Relaxed structures from a DFT study of these cases:
- the reaction O-H* + Hf(NMe2)4 → O-Hf(NMe2)3* + HNMe2 (Hf(NMe2)4 = tetrakis(dimethylamido)hafnium) at a full inhibitor layer of (dimethylamino)trimethylsilane (bound by SiMe3(NMe2) + H* → SiC3H9* + C2H7N; 3.4 per nm²), less one molecule per cell, on amorphous TiO2 with 4.1 OH per nm²
- tetrakis(dimethylamido)hafnium adsorbed on a full inhibitor layer of (dimethylamino)trimethylsilane (bound by SiMe3(NMe2) + H* → SiC3H9* + C2H7N; 3.4 per nm²), less one molecule per cell, on amorphous TiO2 with 4.1 OH per nm²
- the reaction O-[C3H9Si]* + Hf(NMe2)4 → O-Hf(NMe2)3* + [C3H9Si]NMe2 (Hf(NMe2)4 = tetrakis(dimethylamido)hafnium) at a full inhibitor layer of (dimethylamino)trimethylsilane (bound by SiMe3(NMe2) + H* → SiC3H9* + C2H7N; 3.4 per nm²), less one molecule per cell, on amorphous TiO2 with 4.1 OH per nm²
- the reaction O-[C3H9Si]* + Hf(NMe2)4 → O-Hf(NMe2)3* + [C3H9Si]NMe2 (Hf(NMe2)4 = tetrakis(dimethylamido)hafnium) at a full inhibitor layer of (dimethylamino)trimethylsilane (bound by SiMe3(NMe2) + H* → SiC3H9* + C2H7N; 3.4 per nm²) on amorphous TiO2 with 4.1 OH per nm²
- tetrakis(dimethylamido)hafnium adsorbed on a full inhibitor layer of (dimethylamino)trimethylsilane (bound by SiMe3(NMe2) + H* → SiC3H9* + C2H7N; 3.4 per nm²) on amorphous TiO2 with 4.1 OH per nm²

They can include metastable forms and reference structures, such as a clean host or a free molecule. Learned potentials proposed many of the starting structures, and made any amorphous part.

A slab (C20H62HfN4O75Si4Ti36), relaxed in r2SCAN+rVV10 with the first 47 atoms held:
202
Lattice="13 0 0 -6.5 11.2583 0 0 0 32.5" pbc="T T F"
O 7.145 3.862 6
O -3.152 5.491 6.403
O 4.19 3.112 6.476
O 3.922 0.177 6.751
Ti 8.773 4.061 6.781
O -2.293 8.465 6.923
O 9.6 2.466 7.042
Ti 5.65 3.967 7.07
Ti -2.344 6.75 7.476
Ti 3.905 1.723 7.724
O 5.365 5.664 7.66
Ti -2.189 10.043 7.885
O -0.652 6.258 7.987
Ti 9.406 1.253 8.396
O 8.118 4.448 8.43
O 4.618 8.38 8.356
O 4.009 11.092 8.418
O 5.609 2.754 8.466
O 7.615 0.843 8.588
O 2.293 1.978 8.579
O -0.467 9.516 8.633
O -3.709 9.711 8.83
Ti 5.281 6.845 9.042
O 4.681 0.531 9.054
O -3.212 6.684 9.059
O 7.301 7.459 9.077
O 1.489 4.777 9.332
O 6.505 10.214 9.358
Ti 4.756 9.804 9.48
Ti 6.247 1.338 9.596
Ti 8.244 5.801 9.605
Ti 0.101 5.889 9.558
Ti -5.105 9.102 9.731
O 9.809 2.031 9.945
O 3.756 6.204 9.909
Ti 1.299 1.832 10.098
Ti 0.307 9.35 10.187
O 2.165 9.78 10.227
O -0.526 1.768 10.281
O 6.402 5.481 10.282
O 0.693 7.411 10.531
Ti 2.87 4.807 10.566
O -1.097 5.112 10.661
O 4.293 3.589 10.766
O 5.373 8.192 10.752
O -0.17 11.157 10.923
O 1.778 0.325 10.963
O 6.783 2.579 11.08
Ti 10.977 1.41 11.202
O 8.901 5.044 11.153
O 1.813 3.073 11.343
O -1.378 8.973 11.256
O 4.434 10.684 11.287
Ti 5.808 4.25 11.447
O -4.348 8.804 11.428
Ti -2.455 4.95 11.836
Ti 2.683 10.115 11.956
O 8.864 0.717 12.074
O 10.738 3.067 12.106
O 1.922 5.513 12.088
Ti 1.484 7.284 12.307
Ti 5.072 7.48 12.339
Ti -2.781 8.591 12.337
O 4.637 5.578 12.417
O 3.112 8.076 12.362
O 0.933 9.363 12.438
O -2.44 6.763 12.545
Ti -0.703 10.484 12.647
Ti 2.127 0.019 12.707
Ti 7.566 1.829 12.65
O -2.672 10.666 12.725
O 6.802 6.955 12.946
O 11.838 1.175 13.111
Ti 1.795 3.318 13.195
O 6.27 3.918 13.342
O 6.399 0.713 13.501
O -5.667 10.269 13.529
O 2.044 1.572 13.602
O 5.387 8.851 13.565
O -2.262 4.735 13.795
O 8.502 2.769 13.877
Ti -1.531 2.982 13.894
O 0.192 3.639 13.935
O 0.493 6.929 13.908
O -1.25 9.129 13.91
O 3.448 10.418 13.91
Ti 5.375 10.752 13.876
H 0.207 6.007 14.013
Ti 7.288 8.305 14.012
O -3.815 8.151 14.066
O 3.212 3.942 14.159
Ti 4.732 4.859 14.191
Ti -2.98 6.422 14.426
Ti 7.599 3.982 14.958
O 8.475 5.539 14.995
O 4.421 6.452 14.968
Ti -0.491 8.322 15.299
O 1.27 8.962 15.401
O 10.866 2.458 15.5
O -1.677 6.839 15.543
H 4.499 1.42 15.603
Ti 2.731 9.951 15.554
O 5.712 11.067 15.584
O 6.782 7.994 15.72
O 5.785 4.18 15.772
H -4.08 11.037 15.783
H 0.855 2.35 16.179
H 6.074 1.13 16.34
Ti 5.089 7.559 16.281
O 8.932 0.286 16.381
O 3.939 8.953 16.448
C 5.075 1.531 16.527
O 8.162 3.145 16.486
H 2.694 3.65 16.515
Ti 9.522 1.974 16.635
H -4.583 9.521 16.556
C -4.594 10.607 16.646
O -1.012 9.199 16.804
Si 0.218 0.088 16.896
C 0.457 1.917 17.099
Si 5.102 3.313 17.059
H 4.6 0.896 17.28
C 3.374 3.961 17.304
H 3.381 5.051 17.348
H -0.456 2.447 17.357
H -3.996 10.87 17.523
H 1.194 2.085 17.889
O 5.157 6.77 17.857
O 10.178 2.089 18.31
H 2.981 3.592 18.254
H 0.618 7.096 18.263
Si -0.7 9.197 18.419
H 5.848 9.532 18.375
H 1.609 10.204 18.42
C 5.869 10.624 18.39
H 6.856 0.169 18.546
H 4.841 10.987 18.452
H 7.013 3.087 18.649
H -2.72 5.073 18.624
C 6.034 3.564 18.654
H -1.059 6.772 18.698
H 6.16 4.632 18.85
H 4.738 6.902 18.815
H 2.762 8.208 18.83
C -0.218 7.447 18.876
C 0.638 10.421 18.866
H 7.726 8.307 18.985
H -3.106 9.139 19.026
H 8.698 4.696 19.299
H 2.54 5.862 19.292
H -2.439 10.758 19.263
H 6.395 10.932 19.299
C -2.229 9.69 19.366
H 5.442 3.138 19.471
C 9.771 4.641 19.491
H 7.125 6.755 19.542
H -0.248 3.464 19.586
Si 10.342 2.886 19.744
H 3.89 9.195 19.75
C 3.235 8.323 19.813
H 0.079 7.353 19.924
C 7.689 7.642 19.859
H 0.765 10.439 19.953
H 8.714 7.321 20.087
C 3.105 5.97 20.224
N 4 7.125 20.158
H -0.462 1.877 20.331
C -0.869 2.889 20.276
H 3.679 5.053 20.372
H -3 5.269 20.356
H -2.092 9.484 20.431
H 2.442 8.531 20.543
H 8.276 1.892 20.685
H -5.06 10.176 20.69
C 9.319 1.964 21.003
H 2.369 6.062 21.037
N 7.061 8.279 21.004
H 9.699 0.944 21.115
H -0.778 3.344 21.266
C -5.207 9.428 21.482
H 6.988 3.792 21.56
H 7.917 5.289 21.723
Hf 5.441 7.313 21.703
H -4.207 9.145 21.839
H 4.64 10.003 21.891
H 9.344 2.443 21.986
C 7.133 4.685 22.183
H 4.594 3.788 22.348
N 5.913 5.45 22.304
H 7.262 9.903 22.31
C 4.843 4.692 22.923
C 4.32 9.75 22.91
H 3.927 5.292 22.995
H 3.243 9.959 22.973
H 7.495 4.348 23.165
N 4.628 8.366 23.225
H 4.835 10.444 23.59
H 5.106 4.376 23.943
C 4.238 8.013 24.57
H 3.158 8.144 24.729
H 4.487 6.971 24.779
H 4.754 8.636 25.315

A slab (C20H62HfN4O75Si4Ti36), relaxed in r2SCAN+rVV10 with the first 47 atoms held:
202
Lattice="13 0 0 -6.5 11.2583 0 0 0 32.5" pbc="T T F"
O 7.145 3.862 6
O -3.152 5.491 6.403
O 4.19 3.112 6.476
O 3.922 0.177 6.751
Ti 8.773 4.061 6.781
O -2.293 8.465 6.923
O 9.6 2.466 7.042
Ti 5.65 3.967 7.07
Ti -2.344 6.75 7.476
Ti 3.905 1.723 7.724
O 5.365 5.664 7.66
Ti -2.189 10.043 7.885
O -0.652 6.258 7.987
Ti 9.406 1.253 8.396
O 8.118 4.448 8.43
O 4.618 8.38 8.356
O 4.009 11.092 8.418
O 5.609 2.754 8.466
O 7.615 0.843 8.588
O 2.293 1.978 8.579
O -0.467 9.516 8.633
O -3.709 9.711 8.83
Ti 5.281 6.845 9.042
O 4.681 0.531 9.054
O -3.212 6.684 9.059
O 7.301 7.459 9.077
O 1.489 4.777 9.332
O 6.505 10.214 9.358
Ti 4.756 9.804 9.48
Ti 6.247 1.338 9.596
Ti 8.244 5.801 9.605
Ti 0.101 5.889 9.558
Ti -5.105 9.102 9.731
O 9.809 2.031 9.945
O 3.756 6.204 9.909
Ti 1.299 1.832 10.098
Ti 0.307 9.35 10.187
O 2.165 9.78 10.227
O -0.526 1.768 10.281
O 6.402 5.481 10.282
O 0.693 7.411 10.531
Ti 2.87 4.807 10.566
O -1.097 5.112 10.661
O 4.293 3.589 10.766
O 5.373 8.192 10.752
O -0.17 11.157 10.923
O 1.778 0.325 10.963
O 6.781 2.584 11.071
Ti 10.977 1.407 11.204
O 8.906 5.042 11.15
O -1.378 8.967 11.24
O 1.809 3.075 11.344
O 4.437 10.673 11.293
Ti 5.802 4.254 11.449
O -4.345 8.804 11.429
Ti -2.451 4.94 11.838
Ti 2.686 10.104 11.956
O 8.882 0.707 12.064
O 10.763 3.063 12.105
O 1.916 5.513 12.089
Ti 1.48 7.285 12.31
Ti 5.064 7.476 12.332
Ti -2.768 8.583 12.328
O 4.626 5.575 12.429
O 3.109 8.076 12.361
O 0.933 9.362 12.436
O -2.43 6.754 12.546
Ti 7.578 1.82 12.619
Ti -0.701 10.49 12.645
Ti 2.128 0.007 12.7
O -2.665 10.665 12.715
O 6.799 6.951 12.927
O 11.811 1.162 13.13
Ti 1.784 3.317 13.202
O 6.245 3.909 13.344
O 6.423 0.705 13.5
O -5.686 10.262 13.494
O 2.046 1.569 13.579
O 5.369 8.842 13.559
O 8.516 2.813 13.785
O -2.264 4.723 13.801
Ti -1.545 2.967 13.915
O 0.527 6.957 13.934
O -1.254 9.11 13.876
Ti 5.357 10.738 13.891
O 0.182 3.608 13.959
Ti 7.291 8.308 13.978
O 3.424 10.427 13.962
H 0.244 6.038 14.062
O -3.817 8.136 14.058
O 3.192 3.944 14.181
Ti 4.721 4.849 14.204
Ti -2.978 6.412 14.424
Ti 7.594 3.971 14.918
O 8.479 5.522 15.001
O 4.437 6.438 15.008
Ti -0.517 8.353 15.304
H 4.461 1.531 15.384
O 10.859 2.447 15.533
O -1.663 6.832 15.529
O 1.222 9.041 15.484
H 2.483 0.165 15.561
Ti 2.735 9.963 15.623
O 5.752 11.028 15.592
O 6.793 8.006 15.691
O 5.793 4.188 15.773
H -4.261 9.716 16.001
H 5.99 1.111 16.162
C 5 1.54 16.336
Ti 5.128 7.545 16.294
C -4.409 10.746 16.32
O 8.137 3.051 16.397
O 3.952 8.91 16.44
H 0.6 2.381 16.549
O 9.048 0.25 16.577
H 2.733 3.917 16.616
Ti 9.549 1.989 16.72
O -1.196 9.239 16.731
Si -6.136 11.191 16.838
H 4.472 0.867 17.012
Si 5.118 3.258 17.025
H -3.784 10.883 17.207
C 0.368 1.708 17.378
C 3.445 3.969 17.44
H -2.487 5.342 17.508
H -0.588 2.01 17.804
H 3.539 5.009 17.761
O 5.273 6.776 17.9
H 8.818 5.164 17.955
H 6.547 9.04 18.023
H 1.134 1.845 18.147
C 6.354 10.091 18.249
H 3.026 3.401 18.277
H -0.642 6.694 18.315
H 0.866 7.616 18.298
O 10.101 2.374 18.402
C 9.832 5.221 18.356
H -3.481 8.341 18.417
Si -1.121 9.111 18.371
H 5.303 10.213 18.523
H 6.951 2.557 18.555
C 6.164 3.309 18.566
H 0.614 10.886 18.574
H 6.626 4.29 18.685
C -0.134 7.564 18.739
H 5.414 7.111 18.831
H 2.763 9.809 18.782
H 5.508 0.249 18.951
H -3.093 6.127 18.962
H -0.264 4.053 19.084
C -2.847 8.942 19.074
H 6.969 10.333 19.121
C -0.328 10.649 19.073
H -3.332 9.913 19.209
H 5.531 3.13 19.441
Si 10.283 3.72 19.36
H 3.224 8.214 19.387
H 7.36 6.173 19.504
C 2.836 9.191 19.688
H -0.011 7.385 19.811
C -0.942 3.864 19.919
H 4.949 5.351 20.09
H -2.814 8.456 20.053
H 1.82 9.052 20.076
H -0.129 10.537 20.142
H 9.767 0.562 20.199
H 7.84 7.74 20.153
H -0.6 2.963 20.432
C 7.248 6.846 20.361
H 8.134 3.457 20.588
H -0.849 4.7 20.618
N 5.855 7.207 20.585
H 1.331 0.618 20.716
H 12.566 0.64 20.698
N 3.695 9.803 20.678
C 9.187 3.544 20.86
C 5.043 6.042 20.936
C 3.256 11.131 21.055
H 7.683 6.334 21.234
H 4.034 6.352 21.223
C 0.434 0.39 21.314
H 9.46 2.666 21.449
H 9.296 4.419 21.507
Hf 5.316 8.982 21.523
H 2.234 11.122 21.463
N 6.899 10.259 21.714
H 10.411 0.291 21.83
H 5.476 5.486 21.78
H -4.007 10.049 21.912
H 0.446 1.07 22.18
C -4.932 9.9 22.489
H -4.961 8.845 22.779
N 4.716 8.39 23.374
H 2.816 9.268 23.429
H -4.845 10.494 23.412
H 6.516 7.326 23.628
C 3.477 8.672 24.061
C 5.609 7.59 24.184
H 2.943 7.746 24.328
H 5.138 6.644 24.491
H 3.644 9.227 24.997
H 5.925 8.112 25.101

A slab (C20H62HfN4O75Si4Ti36), relaxed in r2SCAN+rVV10 with the first 47 atoms held:
202
Lattice="13 0 0 -6.5 11.2583 0 0 0 32.5" pbc="T T F"
O 7.145 3.862 6
O -3.152 5.491 6.403
O 4.19 3.112 6.476
O 3.922 0.177 6.751
Ti 8.773 4.061 6.781
O -2.293 8.465 6.923
O 9.6 2.466 7.042
Ti 5.65 3.967 7.07
Ti -2.344 6.75 7.476
Ti 3.905 1.723 7.724
O 5.365 5.664 7.66
Ti -2.189 10.043 7.885
O -0.652 6.258 7.987
Ti 9.406 1.253 8.396
O 8.118 4.448 8.43
O 4.618 8.38 8.356
O 4.009 11.092 8.418
O 5.609 2.754 8.466
O 7.615 0.843 8.588
O 2.293 1.978 8.579
O -0.467 9.516 8.633
O -3.709 9.711 8.83
Ti 5.281 6.845 9.042
O 4.681 0.531 9.054
O -3.212 6.684 9.059
O 7.301 7.459 9.077
O 1.489 4.777 9.332
O 6.505 10.214 9.358
Ti 4.756 9.804 9.48
Ti 6.247 1.338 9.596
Ti 8.244 5.801 9.605
Ti 0.101 5.889 9.558
Ti -5.105 9.102 9.731
O 9.809 2.031 9.945
O 3.756 6.204 9.909
Ti 1.299 1.832 10.098
Ti 0.307 9.35 10.187
O 2.165 9.78 10.227
O -0.526 1.768 10.281
O 6.402 5.481 10.282
O 0.693 7.411 10.531
Ti 2.87 4.807 10.566
O -1.097 5.112 10.661
O 4.293 3.589 10.766
O 5.373 8.192 10.752
O -0.17 11.157 10.923
O 1.778 0.325 10.963
O 6.785 2.58 11.072
Ti 10.978 1.409 11.202
O 8.9 5.038 11.15
O 1.81 3.078 11.339
O -1.375 8.971 11.252
O 4.434 10.678 11.292
Ti 5.807 4.249 11.443
O -4.344 8.806 11.426
Ti -2.456 4.943 11.832
Ti 2.685 10.112 11.956
O 8.869 0.711 12.071
O 10.751 3.065 12.101
O 1.921 5.512 12.093
Ti 1.489 7.289 12.305
Ti 5.076 7.482 12.342
Ti -2.776 8.591 12.332
O 4.64 5.578 12.417
O 3.114 8.079 12.363
O 0.934 9.36 12.438
O -2.439 6.76 12.537
Ti 7.568 1.825 12.636
Ti 2.129 0.022 12.704
Ti -0.701 10.486 12.65
O -2.666 10.673 12.714
O 6.807 6.968 12.941
O 11.822 1.171 13.121
Ti 1.785 3.336 13.193
O 6.262 3.91 13.332
O 6.41 0.711 13.505
O -5.675 10.272 13.51
O 2.04 1.585 13.576
O 5.378 8.854 13.577
O 8.516 2.792 13.827
O -2.28 4.723 13.79
Ti -1.546 2.975 13.905
O 0.178 3.631 13.939
O 0.519 6.94 13.922
O -1.256 9.129 13.905
Ti 5.369 10.754 13.894
H 0.23 6.02 14.034
Ti 7.295 8.32 14.006
O 3.439 10.434 13.95
O -3.813 8.154 14.063
O 3.196 3.955 14.175
Ti 4.73 4.851 14.19
Ti -2.981 6.418 14.413
Ti 7.611 3.984 14.926
O 4.435 6.466 14.943
O 8.473 5.548 14.993
Ti -0.49 8.314 15.288
O 1.246 9.016 15.423
O 10.861 2.456 15.523
O -1.656 6.811 15.508
H 2.483 0.168 15.555
Ti 2.723 9.982 15.599
O 5.759 11.083 15.591
O 5.8 4.182 15.746
O 6.791 8.027 15.72
H 4.754 1.302 15.834
H -4.303 9.779 16.163
H 0.674 2.517 16.326
Ti 5.093 7.572 16.25
O 8.162 3.132 16.447
C -4.42 10.84 16.383
O 8.967 0.3 16.477
O 3.933 8.95 16.464
H 6.352 1.171 16.57
H 2.829 3.438 16.61
C 5.335 1.535 16.731
Ti 9.542 2.003 16.7
Si 0.354 0.113 16.829
O -1.081 9.101 16.811
Si 5.257 3.353 17.12
C 0.404 1.931 17.207
H -3.786 11.058 17.247
C 3.481 3.839 17.384
H 3.361 4.923 17.412
H 4.904 0.951 17.55
H -0.54 2.313 17.591
O 5.178 6.712 17.796
H 1.174 2.098 17.965
H 6.306 9.353 18.179
H 3.142 3.44 18.346
C 6.253 10.435 18.321
O 10.141 2.203 18.388
H 6.908 4.69 18.372
H -1.875 6.627 18.419
H -0.117 6.564 18.366
Si -0.948 8.915 18.44
H 1.513 9.186 18.543
C 6.285 3.825 18.604
H 5.22 10.7 18.558
H 4.81 6.763 18.743
H 0.701 10.743 18.659
H 2.472 6.757 18.831
C -0.966 7.084 18.821
H 6.943 3.009 18.909
H -3.335 9.393 18.873
C 0.654 9.7 18.984
H 7.046 7.022 19.188
H 3.805 8.832 19.18
H -6.119 10.681 19.183
H -2.353 10.82 19.228
C -2.389 9.73 19.302
H 5.641 4.087 19.449
H 8.705 6.786 19.757
H 2.766 5.365 19.876
C 2.752 6.456 19.85
H -0.934 6.897 19.898
H 7.925 8.363 19.942
Si 10.221 2.398 20.023
H -2.653 4.859 20.026
C 7.749 7.279 19.983
H -0.352 2.888 20.101
H 8.662 4.34 20.123
H 0.774 9.677 20.071
N 4.055 6.996 20.215
C 4.021 8.461 20.189
H -0.643 1.166 20.359
H -2.392 9.468 20.364
H 9.417 0.108 20.513
H 8.077 1.25 20.518
C 9.674 4.121 20.469
H 1.959 6.814 20.522
H 4.996 8.875 20.471
C -1.014 2.166 20.584
C 9.12 1.116 20.815
H 3.261 8.865 20.871
H 5.781 2.421 21.319
N 7.249 6.879 21.287
H 3.384 3.235 21.498
H 9.695 4.262 21.554
H -0.945 2.317 21.665
Hf 5.351 6.299 21.705
H 7.07 3.521 21.824
H 9.167 1.17 21.906
N 5.144 4.315 22.006
C 6.055 3.194 22.051
H 9.149 6.643 22.18
C 3.771 3.924 22.264
H 3.107 4.8 22.275
C 8.207 7.189 22.331
H -4.546 8.263 22.346
H 5.597 9.03 22.743
H 6.057 2.718 23.042
H 3.665 3.43 23.241
H 7.814 6.922 23.316
N 4.872 7.188 23.47
C 5.128 8.606 23.636
H 4.205 9.173 23.828
H 5.809 8.794 24.48
H 4.167 5.533 24.55
C 4.319 6.606 24.673
H 3.352 7.059 24.94
H 4.99 6.752 25.533

A slab (C12H38O75Si4Ti36), relaxed in r2SCAN+rVV10 with the first 47 atoms held:
165
Lattice="13 0 0 -6.5 11.2583 0 0 0 30" pbc="T T F"
O 7.145 3.862 6
O -3.152 5.491 6.403
O 4.19 3.112 6.476
O 3.922 0.177 6.751
Ti 8.773 4.061 6.781
O -2.293 8.465 6.923
O 9.6 2.466 7.042
Ti 5.65 3.967 7.07
Ti -2.344 6.75 7.475
Ti 3.905 1.723 7.724
O 5.365 5.664 7.66
Ti -2.189 10.043 7.885
O -0.652 6.258 7.987
Ti 9.406 1.253 8.396
O 8.118 4.448 8.43
O 4.618 8.38 8.356
O 4.009 11.092 8.418
O 5.609 2.754 8.466
O 7.615 0.843 8.588
O 2.293 1.978 8.579
O -0.467 9.516 8.633
O -3.709 9.711 8.83
Ti 5.281 6.845 9.042
O 4.681 0.531 9.054
O -3.212 6.684 9.059
O 7.301 7.459 9.077
O 1.489 4.777 9.332
O 6.505 10.214 9.357
Ti 4.756 9.804 9.48
Ti 6.247 1.338 9.596
Ti 8.244 5.801 9.605
Ti 0.101 5.889 9.558
Ti -5.105 9.102 9.731
O 9.809 2.031 9.945
O 3.756 6.204 9.909
Ti 1.299 1.832 10.098
Ti 0.307 9.35 10.187
O 2.165 9.78 10.227
O -0.526 1.768 10.281
O 6.402 5.481 10.282
O 0.693 7.411 10.531
Ti 2.87 4.807 10.566
O -1.097 5.112 10.661
O 4.293 3.589 10.766
O 5.373 8.192 10.752
O -0.17 11.157 10.923
O 1.778 0.325 10.963
O 6.781 2.582 11.077
Ti 10.977 1.407 11.202
O 8.902 5.041 11.151
O -1.377 8.966 11.246
O 1.812 3.073 11.345
O 4.435 10.677 11.29
Ti 5.803 4.252 11.447
O -4.347 8.807 11.434
Ti -2.455 4.944 11.835
Ti 2.686 10.11 11.955
O 8.874 0.711 12.071
O 10.747 3.062 12.103
O 1.918 5.514 12.085
Ti 1.484 7.284 12.306
Ti 5.065 7.479 12.334
Ti -2.767 8.586 12.332
O 4.628 5.578 12.416
O 3.111 8.077 12.36
O 0.933 9.362 12.436
O -2.438 6.756 12.545
Ti 7.569 1.821 12.634
Ti 2.136 0.018 12.701
Ti -0.696 10.487 12.652
O -2.663 10.668 12.718
O 6.807 6.959 12.917
O 11.829 1.168 13.119
Ti 1.784 3.313 13.199
O 6.235 3.913 13.349
O 6.409 0.708 13.508
O -5.67 10.271 13.508
O 2.047 1.57 13.599
O 5.382 8.851 13.561
O 8.493 2.807 13.818
O -2.271 4.725 13.794
Ti -1.545 2.971 13.9
O 0.179 3.625 13.937
O 0.514 6.932 13.92
O -1.253 9.117 13.896
O 3.441 10.425 13.942
Ti 5.373 10.748 13.888
H 0.229 6.011 14.033
Ti 7.306 8.315 13.964
O -3.811 8.142 14.064
O 3.187 3.952 14.178
Ti 4.714 4.855 14.19
Ti -2.983 6.409 14.426
Ti 7.577 3.978 14.943
O 4.424 6.475 14.948
O 8.473 5.523 15.005
Ti -0.492 8.319 15.294
O 1.261 9.003 15.413
O 10.835 2.443 15.501
O -1.667 6.821 15.527
H 4.33 1.538 15.634
Ti 2.741 9.956 15.592
O 5.739 11.038 15.594
O 6.796 8.001 15.679
H -4.047 10.915 15.735
O 5.763 4.218 15.775
H 0.988 2.282 16.129
Ti 5.124 7.571 16.231
H 5.9 1.163 16.356
O 8.114 3.078 16.433
O 8.996 0.25 16.501
C 4.924 1.617 16.55
O 3.954 8.912 16.458
H 2.659 3.876 16.615
H -4.564 9.455 16.597
C -4.553 10.543 16.628
Ti 9.519 1.979 16.68
O -1.057 9.167 16.788
Si 0.275 0.06 16.889
C 0.539 1.89 17.044
Si 5.068 3.392 17.089
H -0.377 2.444 17.241
H 4.427 1.012 17.311
C 3.375 4.116 17.4
H 3.415 5.2 17.507
H -3.93 10.839 17.477
H -2.524 5.324 17.811
O 5.297 6.76 17.849
H 1.239 2.077 17.862
H 1.153 7.457 18.112
O 10.146 2.277 18.337
H 2.988 3.708 18.339
H -0.365 6.557 18.255
H 8.823 5.11 18.387
Si -0.765 9.005 18.406
H 5.937 9.536 18.412
C 5.963 10.627 18.417
H 1.197 10.531 18.495
H 4.941 10.996 18.531
H 6.981 2.962 18.613
C 6.087 3.582 18.634
H 4.741 6.934 18.613
C 0.195 7.414 18.64
C 9.871 5.105 18.696
H 6.383 4.623 18.774
H -3.091 8.254 18.804
H 6.208 0.137 18.858
C 0.239 10.453 19.014
H -0.206 3.869 19.17
C -2.398 8.933 19.305
H -2.869 9.917 19.348
H 6.534 10.938 19.296
H -2.982 5.926 19.403
H 5.481 3.286 19.495
Si 10.355 3.479 19.465
H 0.41 7.222 19.695
C -0.851 3.516 19.976
H 0.441 10.357 20.085
H -0.504 2.523 20.274
H -2.264 8.586 20.334
H 8.23 3.057 20.671
H -0.716 4.187 20.829
C 9.289 3.07 20.937
H 9.547 2.088 21.341
H 9.424 3.806 21.734

A slab (C12H38O75Si4Ti36), relaxed in r2SCAN+rVV10 with the first 47 atoms held:
165
Lattice="13 0 0 -6.5 11.2583 0 0 0 30" pbc="T T F"
O 7.145 3.862 6
O -3.152 5.491 6.403
O 4.19 3.112 6.476
O 3.922 0.177 6.751
Ti 8.773 4.061 6.781
O -2.293 8.465 6.923
O 9.6 2.466 7.042
Ti 5.65 3.967 7.07
Ti -2.344 6.75 7.475
Ti 3.905 1.723 7.724
O 5.365 5.664 7.66
Ti -2.189 10.043 7.885
O -0.652 6.258 7.987
Ti 9.406 1.253 8.396
O 8.118 4.448 8.43
O 4.618 8.38 8.356
O 4.009 11.092 8.418
O 5.609 2.754 8.466
O 7.615 0.843 8.588
O 2.293 1.978 8.579
O -0.467 9.516 8.633
O -3.709 9.711 8.83
Ti 5.281 6.845 9.042
O 4.681 0.531 9.054
O -3.212 6.684 9.059
O 7.301 7.459 9.077
O 1.489 4.777 9.332
O 6.505 10.214 9.357
Ti 4.756 9.804 9.48
Ti 6.247 1.338 9.596
Ti 8.244 5.801 9.605
Ti 0.101 5.889 9.558
Ti -5.105 9.102 9.731
O 9.809 2.031 9.945
O 3.756 6.204 9.909
Ti 1.299 1.832 10.098
Ti 0.307 9.35 10.187
O 2.165 9.78 10.227
O -0.526 1.768 10.281
O 6.402 5.481 10.282
O 0.693 7.411 10.531
Ti 2.87 4.807 10.566
O -1.097 5.112 10.661
O 4.293 3.589 10.766
O 5.373 8.192 10.752
O -0.17 11.157 10.923
O 1.778 0.325 10.963
O 6.78 2.581 11.079
Ti 10.978 1.408 11.201
O 8.902 5.043 11.151
O -1.377 8.968 11.248
O 1.811 3.074 11.343
O 4.434 10.679 11.287
Ti 5.804 4.252 11.447
O -4.349 8.802 11.432
Ti -2.455 4.945 11.836
Ti 2.687 10.109 11.954
O 8.873 0.71 12.074
O 10.745 3.063 12.105
O 1.918 5.514 12.086
Ti 1.483 7.286 12.307
Ti 5.067 7.481 12.336
Ti -2.771 8.585 12.333
O 4.628 5.58 12.413
O 3.111 8.077 12.363
O 0.933 9.36 12.434
O -2.436 6.757 12.547
Ti 7.568 1.819 12.636
Ti 2.139 0.027 12.706
Ti -0.698 10.483 12.652
O -2.664 10.666 12.717
O 6.807 6.959 12.92
O 11.834 1.17 13.117
Ti 1.785 3.324 13.198
O 6.236 3.916 13.348
O 6.407 0.706 13.508
O -5.661 10.278 13.517
O 2.055 1.579 13.598
O 5.39 8.859 13.554
O 8.49 2.804 13.823
O -2.269 4.727 13.795
Ti -1.545 2.974 13.9
O 0.181 3.63 13.937
O 0.508 6.924 13.916
O -1.249 9.116 13.899
O 3.448 10.426 13.936
Ti 5.378 10.754 13.889
H 0.223 6.002 14.025
Ti 7.309 8.319 13.964
O -3.808 8.146 14.063
O 3.186 3.963 14.179
Ti 4.715 4.863 14.189
Ti -2.981 6.411 14.429
Ti 7.575 3.983 14.941
O 4.43 6.487 14.939
O 8.473 5.528 15.004
Ti -0.484 8.314 15.291
O 1.275 8.989 15.388
O 10.833 2.44 15.497
O -1.671 6.823 15.535
H 4.354 1.538 15.624
Ti 2.741 9.955 15.58
O 5.733 11.048 15.596
O 6.798 8.008 15.677
O 5.763 4.225 15.774
H -4.056 10.97 15.791
H 0.901 2.323 16.156
Ti 5.126 7.578 16.23
H 5.908 1.158 16.378
O 8.111 3.088 16.436
O 8.972 0.252 16.478
O 3.957 8.918 16.455
C 4.932 1.619 16.55
H 2.656 3.857 16.61
H -4.583 9.483 16.606
Ti 9.509 1.977 16.668
C -4.577 10.571 16.664
O -1.022 9.165 16.791
Si 0.244 0.075 16.909
C 0.491 1.907 17.078
Si 5.068 3.394 17.086
H 4.417 1.019 17.305
H -0.426 2.443 17.317
C 3.372 4.111 17.39
H 3.403 5.197 17.486
H -3.974 10.847 17.534
O 5.293 6.765 17.847
H 1.215 2.091 17.876
H -2.435 5.316 18.046
H 1.306 7.567 18.077
H -0.158 6.58 18.194
O 10.13 2.245 18.331
H 2.991 3.71 18.334
Si -0.698 8.998 18.402
H 5.95 9.543 18.449
C 5.91 10.634 18.42
H 8.874 5.078 18.492
H 1.167 10.64 18.477
H 4.864 10.943 18.477
H 6.981 2.979 18.609
C 6.082 3.592 18.632
H 4.743 6.949 18.613
C 0.351 7.458 18.601
H 6.372 4.635 18.773
H -2.93 8.043 18.847
H 6.141 0.142 18.918
C 9.899 5.042 18.87
C 0.234 10.488 19.024
C -2.315 8.819 19.308
H -2.882 9.751 19.285
H 6.416 11.008 19.314
H -0.225 3.722 19.365
H 5.478 3.29 19.493
Si 10.322 3.359 19.547
H -3.001 5.809 19.643
H 0.573 7.252 19.651
C -0.903 3.318 20.118
H 0.479 10.371 20.084
H -0.586 2.296 20.342
H -2.158 8.551 20.357
H 8.153 2.872 20.652
C 9.202 2.869 20.953
H -0.783 3.911 21.029
H 9.447 1.864 21.305
H 9.311 3.555 21.797
